Relaxed structures from a DFT study of interstitial H near the interface of amorphous Al2O3 on amorphous InGa3Zn2O8

They can include metastable forms and reference structures, such as a clean host or a free molecule. Learned potentials proposed many of the starting structures, and made any amorphous part.

A periodic cell (Al52Ga30HIn10O158Zn20, charge +1), relaxed in r2SCAN:
271
Lattice="11 0 0 0 11 0 0 0 25.3497" pbc="T T T"
Ga 8.222 3.979 0.302
O 7.847 9.333 0.256
O 0.253 9.897 0.286
In 2.349 3.882 0.54
Zn 3.579 0.631 0.69
O 5.611 7.066 0.702
Zn 7.561 0.306 0.753
Ga 9.565 9.086 0.949
O 5.94 3.163 1.136
O 3.577 5.508 1.088
Ga 3.339 7.395 1.127
O 8.853 5.506 1.219
In 10.904 6.184 1.245
O 1.452 7.737 1.223
O 8.88 2.842 1.632
O 2.999 2.267 1.66
Zn 10.8 2.822 1.744
O 3.243 10.052 1.733
O 0.334 0.956 1.807
Zn 1.369 9.755 1.925
H 5.795 6.084 2.051
O 8.951 10.573 2.137
O 6.218 0.333 2.198
O 0.761 4.427 2.283
O 9.827 7.802 2.33
Ga 6.03 2.11 2.568
Zn 8.212 6.437 2.822
O 3.895 7.809 2.876
O 5.962 5.784 2.982
Ga 10.232 0.371 3.216
O 7.262 8.06 3.219
Zn 8.63 3.694 3.306
Ga 2.817 2.004 3.45
Ga 3.771 9.82 3.478
In 7.26 10.079 3.511
O 0.332 9.829 3.624
Ga 5.589 7.573 3.707
O 4.624 2.593 3.803
Zn 4.705 4.621 3.804
O 0.878 6.695 3.859
O 7.217 2.456 3.959
Ga 10.653 8.064 3.972
O 2.867 0.336 4.144
Ga 1.21 4.787 4.055
O 9.956 1.906 4.276
O 8.681 5.252 4.332
Zn 2.7 7.117 4.411
O 5.364 9.57 4.375
O 1.713 2.919 4.548
O 3.043 5.194 4.606
O 8.688 10.711 4.915
O 2.844 8.912 5.1
Zn 1.541 10.398 5.138
Ga 8.266 1.535 5.228
O 5.014 7.217 5.415
Ga 5.496 2.476 5.496
O 5.885 4.298 5.564
O 9.967 7.996 5.639
O 0.46 4.677 5.795
Zn 10.646 2.897 5.895
O 6.575 1.067 6.015
In 7.788 5 6.234
Ga 4.413 8.819 6.162
O 8.685 2.865 6.524
In 2.387 3.824 6.492
Zn 4.763 5.698 6.506
Zn 10.72 6.329 6.574
O 4.06 2.46 6.689
In 9.106 9.594 6.707
O 0.462 10.326 6.667
O 4.473 10.442 7.059
O 7.075 9.175 7.229
O 0.939 2.421 7.429
O 1.308 7.102 7.403
Ga 6.264 10.81 7.384
O 9.183 5.73 7.502
O 3.449 5.091 7.725
O 6.289 5.951 7.719
Ga 0.814 8.775 7.743
Zn 1.508 0.548 7.792
O 4.133 8.077 7.972
O 8.874 0.276 8.084
Ga 4.454 1.967 8.409
In 8.073 2.223 8.534
O 10.095 8.866 8.488
O 6.142 1.215 8.65
Zn 2.798 6.675 8.695
In 6.167 7.834 8.803
O 1.956 9.679 8.819
Ga 3.834 9.835 8.832
O 3.174 0.807 8.941
Ga 5.598 4.832 9.115
Ga 0.411 2.742 9.209
O 7.226 3.995 9.246
Zn 8.858 5.13 9.286
O 9.707 3.241 9.542
O 4.538 3.337 9.637
O 5.54 9.758 9.639
O 0.249 0.903 9.749
O 1.636 3.97 9.826
Ga 9.608 10.936 9.787
Ga 9.506 7.926 9.942
O 4.91 6.295 10.017
O 7.782 7.345 9.996
Zn 1.899 0.107 10.394
O 10.079 6.255 10.406
Zn 6.347 0.282 10.554
O 8.236 1.032 10.561
O 2.074 6.955 10.582
Ga 3.117 3.372 10.804
O 9.821 9.495 10.999
In 0.763 5.401 11.204
O 3.05 9.801 11.2
O 2.493 1.777 11.508
In 9.199 2.614 11.677
Zn 7.898 6.318 11.744
Ga 4.496 6.363 11.807
Ga 2.224 8.309 11.852
O 5.348 1.054 12.032
O 3.56 4.685 12.042
O 0.046 3.538 12.075
O 8.249 4.47 12.141
O 6.135 6.894 12.446
Zn 3.712 0.177 12.457
O 10.32 1.062 12.809
Ga 1.091 1.57 12.76
Ga 9.898 9.133 12.849
O 3.523 7.502 12.946
O 8.56 7.846 12.973
O 0.684 8.364 12.985
O 0.696 5.671 13.302
O 2.009 0.044 13.424
Ga 6.215 1.88 13.387
Ga 6.799 8.257 13.535
O 8.06 2.119 13.613
O 6.016 3.691 13.655
Zn 4.124 4.114 13.763
Al 7.866 4.094 13.822
O 6.611 10.051 13.756
Al 0.203 4.08 13.851
O 1.416 2.788 14.036
Al 0.76 7.099 14.273
O 9.747 10.042 14.439
Ga 9.483 0.956 14.572
O 9.577 4.022 14.582
O 7.545 5.609 14.787
Al 3.789 7.516 14.784
O 4.24 5.716 14.986
O 5.556 1.374 15.098
O 5.804 7.628 15.076
O 3.429 9.315 15.065
Al 2.066 10.487 15.074
O 2.148 6.838 15.275
O 10.395 7.311 15.335
Al 6.524 10.86 15.291
O 3.347 3.444 15.514
Al 5.916 5.799 15.592
Al 8.832 6.515 15.698
Al 1.552 2.515 15.806
O 0.874 4.309 15.845
O 8.111 0.389 15.901
O 10.608 1.908 15.888
Al 2.578 5.15 15.851
Al 10.005 9.024 15.948
O 2.373 0.948 16.012
O 0.756 9.677 15.995
Al 4.859 2.71 16.148
O 8.314 8.23 16.058
Al 9.91 3.585 16.359
O 5.888 4.138 16.456
O 5.802 9.827 16.498
Al 6.642 8.226 16.702
Al 4.137 9.373 16.701
O 8.204 2.894 16.936
O 9.099 5.21 16.913
O 4.15 7.665 17.022
O 6.77 6.383 17.151
Al 7.417 4.447 17.315
Al 8.079 1.234 17.457
O 4.426 1.963 17.646
O 2.677 5.303 17.606
O 1.67 2.576 17.745
Al 1.264 9.655 17.714
O 3.023 10.215 17.656
Al 2.804 1.042 17.891
O 10.278 9.152 18.044
Al 2.963 6.985 18.129
O 10.46 3.497 18.179
O 1.51 7.987 18.175
O 6.651 0.644 18.324
Al 1.307 4.334 18.364
O 6.944 8.561 18.429
O 1.024 0.218 18.548
O 9.465 0.826 18.481
Al 0.04 1.806 18.495
O 0.264 5.768 18.606
Al 9.589 5.091 18.897
Al 7.359 6.861 18.887
Al 10.863 7.492 18.868
O 7.642 4.791 19.041
O 9.111 6.902 19.036
Al 5.247 1.589 19.196
Al 6.488 10.088 19.332
Al 9.543 10.248 19.334
O 3.51 0.974 19.661
O 4.872 9.354 19.723
O 3.526 6.802 19.778
O 6.059 6.438 20.035
O 6.062 2.939 20.124
O 1.957 4.196 20.107
O 0.577 1.883 20.209
O 8.04 10.031 20.23
Al 1.105 0.148 20.444
Al 6.327 4.709 20.452
O 5.811 0.493 20.618
O 9.921 4.767 20.623
O 0.277 7.644 20.6
Al 5 7.802 20.641
O 2.256 9.752 20.599
O 10.547 10.335 20.746
Al 3.917 10.531 20.668
Al 2.996 5.48 20.809
Al 1.297 3.01 21.296
O 4.454 4.658 21.428
Al 0.028 6.029 21.383
Al 6.649 1.852 21.486
Al 1.838 8.173 21.518
O 6.35 8.427 21.719
O 7.39 4.866 21.921
O 1.778 6.21 21.865
O 3.682 8.074 21.929
Al 7.677 9.501 21.893
O 8.344 2.298 21.999
Al 9.135 4.127 22.146
O 1.12 0.406 22.243
O 2.719 2.514 22.357
O 0.143 3.651 22.438
O 4.005 10.919 22.491
Al 10.733 10.181 22.566
Al 4.202 3.436 22.674
O 9.899 6.09 22.721
O 9.201 9.057 22.703
O 5.665 2.458 22.85
O 7.165 0.022 22.854
O 0.923 8.827 23.038
Al 2.565 0.826 23.058
Al 6.796 5.767 23.297
Al 8.511 1.248 23.445
Al 9.351 7.491 23.55
Al 4.29 7.904 23.535
O 5.119 6.318 23.579
Al 5.454 10.777 23.552
O 10.048 0.447 23.86
O 9.219 3.888 24.047
O 7.677 7.107 24.029
Al 10.979 3.922 24.137
O 5.449 9.114 24.203
O 4.135 3.721 24.461
O 6.667 4.523 24.623
O 2.127 0.559 24.709
O 2.957 7.979 24.686
O 7.589 1.801 24.84
Al 5.848 2.558 24.76
Al 1.116 8.386 24.797
O 5.104 0.888 24.875
O 0.897 5.156 24.979
O 10.337 7.701 25.001
Al 6.662 8.143 25.105
O 0.499 2.583 25.165
Al 0.418 0.74 25.254
Ga 5.021 5.338 25.268

A periodic cell (Al52Ga30HIn10O158Zn20, charge +1), relaxed in r2SCAN:
271
Lattice="11 0 0 0 11 0 0 0 25.3497" pbc="T T T"
Ga 8.372 3.837 0.221
O 7.859 9.343 0.225
O 0.303 9.879 0.316
In 2.514 3.746 0.357
Zn 7.491 0.275 0.702
Zn 3.653 0.594 0.724
Ga 3.122 7.007 0.86
O 5.907 7.073 0.914
Ga 9.566 9.076 0.941
Ga 5.608 5.135 0.952
O 3.714 5.314 1.094
O 5.787 3.13 1.192
O 8.863 5.436 1.157
In 10.864 6.136 1.194
O 1.408 7.674 1.178
O 9.009 2.799 1.617
O 2.99 2.216 1.696
Zn 10.95 2.873 1.726
O 0.358 0.982 1.757
Zn 1.438 9.694 1.938
O 3.335 10.107 2.019
O 8.97 10.544 2.132
O 6.238 0.334 2.208
H 3.765 8.754 2.195
O 9.841 7.769 2.332
O 0.703 4.52 2.362
O 3.869 7.751 2.47
Ga 6.037 2.091 2.644
O 5.982 5.403 2.811
Zn 8.293 6.387 2.817
Ga 5.635 7.238 3.008
Ga 10.258 0.401 3.154
O 7.256 7.988 3.238
Zn 8.711 3.65 3.291
Ga 2.768 2.159 3.488
In 7.307 10.012 3.49
O 0.349 9.84 3.594
Ga 3.865 10.322 3.79
O 4.633 2.524 3.887
O 1.037 6.828 3.905
O 7.276 2.446 3.952
Zn 4.756 4.583 3.972
Ga 10.693 8.069 3.961
Ga 1.228 4.928 4.1
O 9.996 1.887 4.263
O 8.73 5.217 4.324
O 2.691 0.575 4.351
Zn 2.888 7.223 4.373
O 5.468 9.921 4.487
O 1.673 3.07 4.571
O 3.09 5.246 4.679
O 4.982 7.264 4.927
O 8.675 10.705 4.935
O 2.996 9.057 4.989
Ga 8.308 1.538 5.239
Zn 1.48 10.309 5.162
Ga 5.476 2.469 5.604
O 5.897 4.275 5.642
O 10.001 8.01 5.626
Zn 10.703 2.971 5.841
O 0.497 4.78 5.85
Ga 4.709 8.873 5.976
O 6.662 1.192 6.173
In 7.809 4.993 6.244
Zn 4.807 5.963 6.333
O 8.778 2.875 6.512
In 2.417 3.93 6.544
Zn 10.724 6.379 6.646
O 4.008 2.476 6.734
In 9.076 9.559 6.701
O 0.49 10.315 6.746
O 4.534 10.495 6.981
O 7.009 9.154 7.121
O 0.935 2.508 7.43
O 1.354 7.097 7.445
Ga 6.313 10.834 7.447
O 9.173 5.771 7.519
O 6.292 6.086 7.576
Zn 1.467 0.639 7.749
O 3.663 5.159 7.704
O 4.226 8.069 7.718
Ga 0.828 8.764 7.815
O 8.735 0.214 8.104
Ga 4.401 1.945 8.446
In 8.005 2.239 8.487
O 10.077 8.827 8.473
Ga 3.844 9.816 8.63
O 6.085 1.213 8.731
Zn 2.878 6.74 8.709
In 6.172 7.84 8.774
O 3.105 0.752 8.865
Ga 5.391 4.871 8.862
O 2.034 9.515 8.922
O 7.083 4.049 8.966
Ga 0.338 2.767 9.205
Zn 8.745 5.153 9.278
O 9.616 3.244 9.538
O 4.46 3.34 9.632
O 5.498 9.746 9.562
O 0.218 0.884 9.669
O 1.591 3.979 9.81
Ga 9.551 10.952 9.798
O 4.837 6.336 9.927
Ga 9.486 7.914 9.947
O 7.765 7.316 9.975
Zn 1.895 0.052 10.352
O 10.043 6.239 10.406
Zn 6.273 0.273 10.572
O 8.187 1.036 10.568
O 2.092 6.941 10.607
Ga 3.059 3.362 10.815
O 9.786 9.493 10.989
In 0.739 5.411 11.199
O 3.004 9.821 11.307
O 2.43 1.754 11.484
In 9.156 2.601 11.686
Zn 7.854 6.309 11.746
Ga 4.441 6.371 11.744
Ga 2.203 8.307 11.879
O 3.535 4.683 12.03
O 5.301 1.044 12.059
O 0 3.538 12.056
O 8.189 4.454 12.13
O 6.083 6.905 12.396
Zn 3.665 0.177 12.522
O 10.285 1.048 12.8
Ga 1.06 1.549 12.769
Ga 9.863 9.12 12.846
O 3.5 7.478 12.956
O 8.513 7.843 12.956
O 0.64 8.341 12.983
O 0.675 5.652 13.3
Ga 6.187 1.867 13.406
O 1.96 0.057 13.483
Ga 6.75 8.244 13.527
O 8.033 2.11 13.621
O 5.989 3.677 13.676
Al 0.159 4.066 13.83
Zn 4.108 4.132 13.757
Al 7.832 4.09 13.827
O 6.582 10.04 13.765
O 1.377 2.79 14.032
Al 0.732 7.079 14.272
O 9.729 10.024 14.441
Ga 9.457 0.94 14.575
O 9.546 4.025 14.585
O 7.515 5.607 14.789
Al 3.766 7.506 14.79
O 4.219 5.707 15.001
O 5.532 1.359 15.116
O 5.788 7.615 15.08
O 3.403 9.307 15.077
Al 2.033 10.474 15.12
O 2.121 6.827 15.272
O 10.364 7.287 15.328
Al 6.5 10.844 15.305
O 3.322 3.433 15.509
Al 5.893 5.789 15.615
Al 8.805 6.493 15.717
Al 1.522 2.507 15.808
O 8.092 0.371 15.908
O 10.578 1.902 15.873
O 0.853 4.294 15.883
Al 2.558 5.142 15.851
Al 9.984 8.998 15.945
O 2.344 0.945 16.037
O 0.72 9.654 16.034
O 8.301 8.214 16.084
Al 4.831 2.701 16.159
Al 9.88 3.572 16.372
O 5.864 4.127 16.476
O 5.782 9.809 16.514
Al 6.627 8.213 16.726
Al 4.114 9.361 16.716
O 8.175 2.877 16.95
O 9.063 5.19 16.931
O 4.131 7.652 17.02
O 6.745 6.372 17.174
Al 7.388 4.426 17.351
Al 8.066 1.216 17.467
O 2.669 5.305 17.6
O 4.403 1.95 17.659
O 2.981 10.194 17.658
O 1.645 2.563 17.766
Al 1.224 9.622 17.763
Al 2.781 1.024 17.905
Al 2.962 6.976 18.146
O 10.283 9.117 18.108
O 10.424 3.47 18.196
O 1.499 7.958 18.24
O 6.638 0.628 18.331
Al 1.301 4.332 18.336
O 9.458 0.815 18.489
Al 0.028 1.801 18.533
O 6.944 8.544 18.453
O 1.004 0.208 18.584
O 0.234 5.726 18.622
Al 7.351 6.842 18.918
Al 9.568 5.054 18.95
Al 10.853 7.44 18.955
O 7.606 4.778 19.08
O 9.097 6.864 19.087
Al 5.234 1.568 19.204
Al 9.55 10.242 19.346
Al 6.481 10.074 19.35
O 3.501 0.943 19.672
O 4.848 9.348 19.686
O 3.571 6.79 19.777
O 6.054 2.918 20.137
O 2.014 4.222 20.064
O 6.082 6.455 20.108
O 8.048 10.046 20.232
O 0.579 1.888 20.252
Al 1.1 0.143 20.479
Al 6.266 4.706 20.512
O 5.815 0.465 20.625
O 2.229 9.738 20.618
O 9.875 4.685 20.682
O 0.279 7.504 20.683
Al 5.007 7.826 20.654
Al 3.904 10.491 20.679
Al 3.047 5.486 20.82
O 10.543 10.329 20.771
Al 1.428 3.012 21.24
O 4.483 4.621 21.431
Al 6.67 1.815 21.471
Al 0.139 5.818 21.516
Al 1.829 8.133 21.532
O 6.311 8.555 21.72
O 1.889 6.231 21.918
O 3.689 8.126 21.916
Al 7.695 9.535 21.894
O 8.35 2.306 21.986
O 7.284 4.856 22.036
Al 8.97 4.176 22.147
O 2.8 2.404 22.248
O 1.115 0.388 22.295
O 0.532 3.957 22.392
O 4.029 10.882 22.51
Al 4.24 3.352 22.645
Al 10.721 10.168 22.579
O 9.198 9.038 22.703
O 5.729 2.419 22.847
O 9.909 6.007 22.785
O 7.206 0.039 22.887
O 0.901 8.821 23.036
Al 2.595 0.785 23.066
Al 8.531 1.3 23.469
Al 6.658 5.721 23.458
Al 9.326 7.453 23.517
Al 4.29 7.872 23.516
Al 5.487 10.719 23.549
O 5.089 6.359 23.645
O 10.051 0.449 23.897
O 9.35 3.747 23.949
O 7.67 7.071 24.012
Al 0.11 3.974 24.058
O 5.425 9.081 24.258
O 4.116 3.402 24.408
O 2.901 7.945 24.629
O 2.199 0.512 24.745
Al 5.783 2.544 24.753
O 6.709 4.493 24.801
Al 1.065 8.385 24.767
O 5.209 0.797 24.928
O 7.603 1.879 24.876
O 1.005 5.154 25.016
O 10.303 7.704 24.982
O 0.612 2.593 25.079
Al 6.689 8.116 25.087
Al 0.461 0.737 25.241

A periodic cell (Al52Ga30HIn10O158Zn20, charge +1), relaxed in r2SCAN:
271
Lattice="11 0 0 0 11 0 0 0 25.3497" pbc="T T T"
O 7.862 9.385 0.111
Ga 8.373 3.84 0.231
O 0.231 9.908 0.255
In 2.525 3.92 0.439
Zn 7.476 0.293 0.684
Zn 3.598 0.645 0.671
O 6.079 7.178 0.78
Ga 9.539 9.076 0.888
Ga 5.58 5.203 0.997
O 3.739 5.548 1.049
Ga 3.185 7.332 1.106
O 5.78 3.2 1.23
O 8.893 5.414 1.183
In 10.894 6.159 1.214
O 1.372 7.733 1.232
O 9.009 2.774 1.619
H 6.55 7.513 1.589
O 2.976 2.277 1.663
Zn 10.951 2.837 1.686
O 3.241 10.058 1.714
O 0.335 0.933 1.77
Zn 1.358 9.899 1.901
O 8.907 10.523 2.112
O 6.206 0.325 2.187
O 0.796 4.455 2.283
O 9.764 7.779 2.303
Ga 5.994 2.074 2.633
Zn 8.276 6.347 2.824
O 3.888 7.766 2.798
O 5.906 5.535 2.859
O 7.134 7.942 3.034
Ga 10.184 0.369 3.161
Zn 8.706 3.597 3.299
Ga 2.785 1.981 3.446
Ga 3.788 9.793 3.445
In 7.225 9.982 3.466
Ga 5.523 7.276 3.571
O 0.301 9.834 3.596
O 7.237 2.43 3.941
O 4.6 2.51 3.872
Zn 4.711 4.536 3.944
O 0.862 6.696 3.869
Ga 10.642 8.07 3.923
O 2.828 0.299 4.103
Ga 1.2 4.776 4.058
O 9.93 1.856 4.282
O 8.666 5.178 4.321
Zn 2.675 7.106 4.425
O 5.366 9.583 4.369
O 1.697 2.908 4.552
O 3.028 5.19 4.64
O 8.62 10.655 4.893
O 2.889 8.889 5.059
Zn 1.539 10.347 5.119
Ga 8.229 1.484 5.226
O 5.073 7.155 5.337
Ga 5.426 2.397 5.581
O 5.851 4.214 5.646
O 9.915 7.974 5.581
O 0.427 4.659 5.786
Zn 10.627 2.868 5.888
O 6.565 1.046 6.064
Ga 4.523 8.82 6.061
In 7.768 4.934 6.232
O 8.675 2.819 6.523
In 2.346 3.826 6.514
Zn 4.74 5.724 6.532
Zn 10.683 6.325 6.537
O 3.979 2.419 6.731
In 9.07 9.553 6.688
O 0.465 10.296 6.655
O 4.476 10.428 7.016
O 7.034 9.13 7.19
O 0.908 2.411 7.432
O 1.293 7.078 7.359
Ga 6.258 10.778 7.448
O 9.161 5.699 7.481
O 3.433 5.081 7.737
O 6.278 5.922 7.721
Ga 0.801 8.747 7.733
Zn 1.477 0.533 7.78
O 4.155 8.041 7.885
O 8.806 0.222 8.095
Ga 4.41 1.949 8.448
In 8.049 2.204 8.536
O 10.074 8.816 8.451
O 6.108 1.22 8.674
Zn 2.777 6.68 8.68
Ga 3.817 9.799 8.74
In 6.155 7.806 8.79
O 1.954 9.608 8.829
O 3.138 0.758 8.922
Ga 5.577 4.813 9.123
Ga 0.391 2.721 9.218
O 7.208 3.978 9.252
Zn 8.842 5.115 9.275
O 9.685 3.217 9.544
O 5.53 9.765 9.565
O 0.234 0.867 9.719
O 4.509 3.326 9.659
O 1.613 3.953 9.829
Ga 9.576 10.93 9.796
Ga 9.492 7.913 9.932
O 4.898 6.289 10.017
O 7.766 7.34 9.993
Zn 1.889 0.069 10.384
O 10.064 6.24 10.386
Zn 6.307 0.276 10.562
O 8.21 1.025 10.567
O 2.06 6.945 10.572
Ga 3.086 3.367 10.827
O 9.812 9.481 10.985
In 0.743 5.395 11.203
O 3.037 9.793 11.225
O 2.462 1.759 11.5
In 9.174 2.614 11.686
Zn 7.879 6.321 11.747
Ga 4.484 6.364 11.81
Ga 2.211 8.296 11.851
O 5.325 1.043 12.046
O 3.546 4.685 12.05
O 0.019 3.539 12.079
O 8.23 4.476 12.148
O 6.12 6.905 12.447
Zn 3.688 0.164 12.479
O 10.302 1.05 12.803
Ga 1.074 1.558 12.769
Ga 9.887 9.133 12.848
O 3.51 7.498 12.949
O 8.546 7.852 12.968
O 0.665 8.356 12.975
O 0.689 5.668 13.298
O 1.986 0.041 13.444
Ga 6.204 1.875 13.396
Ga 6.791 8.259 13.55
O 8.05 2.122 13.617
O 6.006 3.687 13.66
Zn 4.121 4.122 13.77
Al 7.849 4.104 13.832
O 6.607 10.055 13.766
Al 0.187 4.082 13.858
O 1.403 2.791 14.031
Al 0.749 7.096 14.268
O 9.744 10.035 14.446
Ga 9.473 0.951 14.577
O 9.56 4.041 14.594
O 7.527 5.619 14.797
Al 3.783 7.527 14.791
O 4.236 5.726 14.989
O 5.548 1.377 15.108
O 5.802 7.637 15.09
O 3.433 9.328 15.067
Al 2.057 10.487 15.095
O 2.139 6.851 15.267
O 10.384 7.301 15.33
Al 6.516 10.862 15.303
O 3.34 3.451 15.512
Al 5.905 5.813 15.617
Al 8.824 6.508 15.711
Al 1.544 2.527 15.804
O 0.876 4.32 15.845
Al 2.576 5.166 15.845
O 8.104 0.394 15.907
O 10.592 1.922 15.877
O 2.358 0.958 16.016
Al 10.004 9.011 15.955
O 0.75 9.664 16.011
O 8.314 8.225 16.078
Al 4.85 2.718 16.155
Al 9.877 3.585 16.372
O 5.872 4.149 16.473
O 5.802 9.829 16.515
Al 6.645 8.232 16.731
Al 4.135 9.38 16.71
O 9.07 5.212 16.935
O 8.177 2.903 16.952
O 4.138 7.672 17.016
O 6.748 6.392 17.183
Al 7.391 4.456 17.355
Al 8.069 1.241 17.464
O 2.68 5.327 17.595
O 3.002 10.216 17.649
O 4.412 1.969 17.651
O 1.663 2.59 17.746
Al 1.248 9.643 17.738
Al 2.793 1.043 17.889
Al 2.973 6.998 18.147
O 10.288 9.139 18.067
O 10.443 3.496 18.177
O 1.51 7.984 18.23
O 6.64 0.659 18.328
Al 1.313 4.356 18.336
O 9.472 0.84 18.467
Al 0.039 1.822 18.502
O 6.956 8.571 18.456
O 1.017 0.229 18.551
O 0.245 5.752 18.599
Al 9.578 5.083 18.93
Al 7.36 6.869 18.926
Al 10.866 7.463 18.941
O 7.612 4.808 19.083
O 9.108 6.894 19.078
Al 5.234 1.6 19.202
Al 9.562 10.266 19.316
Al 6.486 10.103 19.352
O 3.495 0.973 19.66
O 4.853 9.377 19.689
O 3.575 6.82 19.781
O 6.034 2.961 20.137
O 2.016 4.255 20.067
O 6.087 6.486 20.116
O 0.593 1.911 20.217
O 8.063 10.105 20.212
Al 1.112 0.163 20.444
Al 6.273 4.739 20.518
O 5.813 0.506 20.621
O 2.238 9.756 20.604
O 9.893 4.703 20.65
O 0.298 7.517 20.667
Al 5.022 7.862 20.673
O 10.564 10.333 20.733
Al 3.903 10.526 20.667
Al 3.056 5.517 20.827
Al 1.419 3.031 21.23
Al 6.662 1.863 21.473
O 4.492 4.684 21.475
Al 0.163 5.822 21.488
Al 1.833 8.157 21.529
O 6.349 8.607 21.689
O 1.895 6.246 21.926
O 3.69 8.145 21.932
Al 7.717 9.603 21.874
O 8.344 2.36 21.966
O 7.293 4.879 22.034
Al 8.996 4.221 22.134
O 1.109 0.424 22.25
O 2.794 2.455 22.25
O 0.503 3.949 22.384
O 4.012 10.946 22.483
Al 10.733 10.203 22.554
Al 4.221 3.405 22.674
O 9.931 6.011 22.745
O 9.22 9.083 22.675
O 7.205 0.112 22.863
O 5.712 2.466 22.854
Al 2.572 0.831 23.041
O 0.908 8.84 23.035
Al 8.529 1.376 23.458
Al 6.691 5.747 23.457
Al 9.405 7.483 23.457
Al 5.47 10.842 23.519
Al 4.239 7.953 23.559
O 5.2 6.538 23.716
O 10.039 0.502 23.848
O 9.332 3.771 23.944
O 7.75 7.095 23.904
Al 0.102 3.97 24.061
O 5.404 9.198 24.188
O 4.108 3.504 24.435
O 2.144 0.544 24.695
O 2.912 8.034 24.718
Al 5.764 2.624 24.774
O 6.699 4.556 24.836
Al 6.719 8.202 24.811
Al 1.079 8.416 24.793
O 5.185 0.887 24.918
O 7.588 1.931 24.877
O 0.977 5.173 24.998
O 10.324 7.696 24.964
O 0.559 2.598 25.089
Al 0.42 0.76 25.194
